Relaxed structures: CuZn(110) on Ca-ended CaZrO3(010) (orthorhombic perovskite structure)

The metal film is strained to fit the substrate, and the learned potential PET-MAD placed it. DFT then relaxed the substrate's upper half and the film's two nearest planes, with the rest of the film rigid.

The interface (16 Ca, 24 Cu, 48 O, 24 Zn and 16 Zr atoms), relaxed in r2SCAN+rVV10:
128
Lattice="5.5648 0 0 0 11.5106 0 0 0 34.6112" pbc="T T F"
O 1.71 1.121 5.5
O 1.073 3.999 5.5
O 1.71 6.876 5.5
O 1.073 9.755 5.5
Zr 0.129 0.012 5.963
Zr 2.654 2.889 5.963
Zr 0.129 5.768 5.963
Zr 2.654 8.645 5.963
O 4.364 1.574 6.319
O 3.983 4.452 6.319
O 4.364 7.329 6.319
O 3.983 10.207 6.319
Ca 2.939 0.254 7.749
Ca 5.408 3.131 7.749
Ca 2.939 6.009 7.749
Ca 5.408 8.887 7.749
O 2.148 2.656 7.872
O 0.634 5.534 7.872
O 2.148 8.412 7.872
O 0.634 11.289 7.872
O 4.448 1.706 9.384
O 3.899 4.584 9.385
O 4.448 7.461 9.384
O 3.899 10.339 9.385
Zr 2.785 2.863 9.888
Zr 5.562 5.741 9.888
Zr 2.785 8.618 9.888
Zr 5.562 11.496 9.888
O 1.654 1.181 10.366
O 1.128 4.059 10.365
O 1.654 6.937 10.366
O 1.128 9.814 10.365
O 4.96 0.242 11.867
Ca 0.076 2.578 11.867
O 3.387 3.12 11.867
Ca 2.706 5.455 11.867
O 4.96 5.998 11.867
Ca 0.076 8.333 11.867
O 3.387 8.875 11.867
Ca 2.706 11.21 11.867
O 1.697 1.129 13.435
O 1.086 4.012 13.439
O 1.692 6.897 13.425
O 1.086 9.769 13.427
Zr 2.787 2.871 13.873
Zr 5.561 5.756 13.864
Zr 2.777 8.636 13.871
Zr 0 11.508 13.88
O 4.478 1.726 14.327
O 3.878 4.605 14.322
O 4.456 7.475 14.354
O 3.877 10.352 14.353
Ca 5.521 3.182 15.833
Ca 2.851 6.054 15.837
Ca 2.841 0.302 15.872
O 2.201 2.628 15.868
O 0.601 5.537 15.865
O 2.171 8.398 15.885
Ca 5.472 8.935 15.877
O 0.584 11.259 15.893
O 4.542 1.792 17.432
O 3.869 4.647 17.395
O 4.478 7.537 17.508
O 3.815 10.428 17.5
Zr 2.824 2.873 17.892
Zr 5.562 5.748 17.866
Zr 2.731 8.643 17.898
Zr 0 11.504 17.927
O 1.718 1.151 18.347
O 1.138 4.066 18.299
O 1.665 6.924 18.39
O 1.027 9.762 18.389
Ca 0.033 2.605 19.642
O 3.392 3.172 19.833
Ca 2.765 5.418 19.777
Ca 5.475 8.229 19.786
Ca 2.823 11.212 19.804
O 4.997 0.368 19.877
O 4.992 5.893 19.863
O 3.292 8.909 19.874
Zn 5.298 5.147 21.729
Zn 2.629 8.664 21.736
Zn 5.117 0.756 21.934
Cu 3.733 3.037 21.9
Zn 2.288 1.139 22.614
Cu 0.58 2.951 22.672
Zn 2.197 4.779 22.752
Cu 1.123 6.981 22.751
Zn 5.053 8.703 22.784
Cu 1.104 10.458 22.795
Cu 3.664 6.696 22.866
Cu 3.598 10.631 22.947
Zn 2.319 2.907 24.611
Cu 0.83 1.026 24.669
Cu 3.709 4.855 24.824
Zn 5.112 6.777 24.838
Cu 3.591 8.666 24.812
Cu 3.686 0.962 24.861
Zn 4.99 2.901 24.857
Cu 0.847 4.774 24.899
Zn 2.262 6.693 24.947
Cu 0.965 8.665 24.852
Zn 5.098 10.551 24.879
Zn 2.244 10.639 24.995
Zn 2.273 0.991 27.011
Zn 5.056 0.991 27.011
Cu 0.882 2.91 27.011
Cu 3.665 2.91 27.011
Zn 2.273 4.828 27.011
Zn 5.056 4.828 27.011
Cu 0.882 6.747 27.011
Cu 3.665 6.747 27.011
Zn 2.273 8.665 27.011
Zn 5.056 8.665 27.011
Cu 0.882 10.584 27.011
Cu 3.665 10.584 27.011
Cu 0.882 0.991 29.066
Cu 3.665 0.991 29.066
Zn 2.273 2.91 29.066
Zn 5.056 2.91 29.066
Cu 0.882 4.828 29.066
Cu 3.665 4.828 29.066
Zn 2.273 6.747 29.066
Zn 5.056 6.747 29.066
Cu 0.882 8.665 29.066
Cu 3.665 8.665 29.066
Zn 2.273 10.584 29.066
Zn 5.056 10.584 29.066

The strained film alone (24 Cu and 24 Zn atoms), relaxed in r2SCAN+rVV10:
48
Lattice="5.5648 0 0 0 11.5106 0 0 0 34.6112" pbc="T T F"
Zn 2.28 0.993 22.313
Zn 5.056 0.983 22.324
Zn 2.27 4.822 22.331
Zn 5.067 4.836 22.31
Zn 2.292 8.657 22.316
Zn 5.054 8.663 22.34
Cu 0.874 2.903 22.872
Cu 3.668 2.906 22.875
Cu 3.668 6.734 22.873
Cu 0.894 6.751 22.867
Cu 0.891 10.581 22.874
Cu 3.656 10.578 22.876
Cu 0.875 0.993 24.613
Cu 3.667 0.992 24.638
Cu 0.882 4.828 24.64
Cu 3.663 4.83 24.645
Cu 0.887 8.668 24.641
Cu 3.659 8.668 24.638
Zn 2.274 2.909 24.961
Zn 5.059 2.911 24.98
Zn 2.272 6.746 24.969
Zn 5.057 6.75 24.969
Zn 2.271 10.591 24.974
Zn 5.055 10.582 24.968
Zn 2.273 0.991 27.011
Zn 5.056 0.991 27.011
Cu 0.882 2.91 27.011
Cu 3.665 2.91 27.011
Zn 2.273 4.828 27.011
Zn 5.056 4.828 27.011
Cu 0.882 6.747 27.011
Cu 3.665 6.747 27.011
Zn 2.273 8.665 27.011
Zn 5.056 8.665 27.011
Cu 0.882 10.584 27.011
Cu 3.665 10.584 27.011
Cu 0.882 0.991 29.066
Cu 3.665 0.991 29.066
Zn 2.273 2.91 29.066
Zn 5.056 2.91 29.066
Cu 0.882 4.828 29.066
Cu 3.665 4.828 29.066
Zn 2.273 6.747 29.066
Zn 5.056 6.747 29.066
Cu 0.882 8.665 29.066
Cu 3.665 8.665 29.066
Zn 2.273 10.584 29.066
Zn 5.056 10.584 29.066

The substrate's slab alone (16 Ca, 48 O and 16 Zr atoms), relaxed in r2SCAN+rVV10:
80
Lattice="5.5648 0 0 0 11.5106 0 0 0 34.6112" pbc="T T F"
O 1.71 1.121 5.5
O 1.073 3.999 5.5
O 1.71 6.876 5.5
O 1.073 9.755 5.5
Zr 0.129 0.012 5.963
Zr 2.654 2.889 5.963
Zr 0.129 5.768 5.963
Zr 2.654 8.645 5.963
O 4.364 1.574 6.319
O 3.983 4.452 6.319
O 4.364 7.329 6.319
O 3.983 10.207 6.319
Ca 2.939 0.254 7.749
Ca 5.408 3.131 7.749
Ca 2.939 6.009 7.749
Ca 5.408 8.887 7.749
O 2.148 2.656 7.872
O 0.634 5.534 7.872
O 2.148 8.412 7.872
O 0.634 11.289 7.872
O 4.448 1.706 9.384
O 3.899 4.584 9.385
O 4.448 7.461 9.384
O 3.899 10.339 9.385
Zr 2.785 2.863 9.888
Zr 5.562 5.741 9.888
Zr 2.785 8.618 9.888
Zr 5.562 11.496 9.888
O 1.654 1.181 10.366
O 1.128 4.059 10.365
O 1.654 6.937 10.366
O 1.128 9.814 10.365
O 4.96 0.242 11.867
Ca 0.076 2.578 11.867
O 3.387 3.12 11.867
Ca 2.706 5.455 11.867
O 4.96 5.998 11.867
Ca 0.076 8.333 11.867
O 3.387 8.875 11.867
Ca 2.706 11.21 11.867
O 1.687 1.149 13.403
O 1.095 4.026 13.403
O 1.687 6.904 13.403
O 1.095 9.781 13.403
Zr 0.003 0.002 13.874
Zr 2.779 2.88 13.874
Zr 0.003 5.757 13.874
Zr 2.779 8.635 13.874
O 4.468 1.727 14.332
O 3.879 4.605 14.332
O 4.468 7.482 14.332
O 3.879 10.36 14.332
Ca 2.85 0.304 15.855
O 2.183 2.634 15.861
Ca 5.496 3.182 15.856
O 0.599 5.512 15.861
Ca 2.85 6.059 15.855
O 2.183 8.389 15.861
Ca 5.496 8.937 15.856
O 0.599 11.267 15.861
O 4.525 1.801 17.47
O 3.821 4.679 17.47
O 4.525 7.557 17.47
O 3.821 10.434 17.47
Zr 2.763 2.861 17.902
Zr 0.019 5.738 17.902
Zr 2.763 8.616 17.902
Zr 0.019 11.494 17.902
O 1.742 1.105 18.322
O 1.04 3.982 18.322
O 1.742 6.86 18.322
O 1.04 9.738 18.322
Ca 5.43 2.521 19.669
Ca 2.917 5.399 19.669
Ca 5.43 8.276 19.669
Ca 2.917 11.154 19.669
O 5.023 0.296 19.832
O 3.323 3.173 19.832
O 5.023 6.051 19.832
O 3.323 8.928 19.832

The strained film alone (24 Cu and 24 Zn atoms), relaxed in r2SCAN+rVV10:
48
Lattice="5.5648 0 0 0 11.5106 0 0 0 34.6112" pbc="T T F"
Zn 2.15 1.191 21.489
Zn 4.933 1.191 21.489
Zn 2.15 5.027 21.489
Zn 4.933 5.027 21.489
Zn 2.15 8.864 21.489
Zn 4.933 8.864 21.489
Cu 0.759 3.108 22.071
Cu 3.542 3.108 22.071
Cu 0.759 6.945 22.071
Cu 3.542 6.945 22.071
Cu 0.759 10.782 22.071
Cu 3.542 10.782 22.071
Cu 0.761 1.189 23.823
Cu 3.544 1.189 23.823
Cu 0.761 5.026 23.823
Cu 3.544 5.026 23.823
Cu 0.761 8.863 23.823
Cu 3.544 8.863 23.823
Zn 2.152 3.108 24.181
Zn 4.934 3.108 24.181
Zn 2.152 6.945 24.181
Zn 4.934 6.945 24.181
Zn 2.152 10.781 24.181
Zn 4.934 10.781 24.181
Zn 2.153 1.187 26.23
Zn 4.936 1.187 26.23
Cu 0.762 3.105 26.23
Cu 3.545 3.105 26.23
Zn 2.153 5.024 26.23
Zn 4.936 5.024 26.23
Cu 0.762 6.942 26.23
Cu 3.545 6.942 26.23
Zn 2.153 8.861 26.23
Zn 4.936 8.861 26.23
Cu 0.762 10.779 26.23
Cu 3.545 10.779 26.23
Cu 0.762 1.187 28.285
Cu 3.545 1.187 28.285
Zn 2.153 3.105 28.285
Zn 4.936 3.105 28.285
Cu 0.762 5.024 28.285
Cu 3.545 5.024 28.285
Zn 2.153 6.942 28.285
Zn 4.936 6.942 28.285
Cu 0.762 8.861 28.285
Cu 3.545 8.861 28.285
Zn 2.153 10.779 28.285
Zn 4.936 10.779 28.285
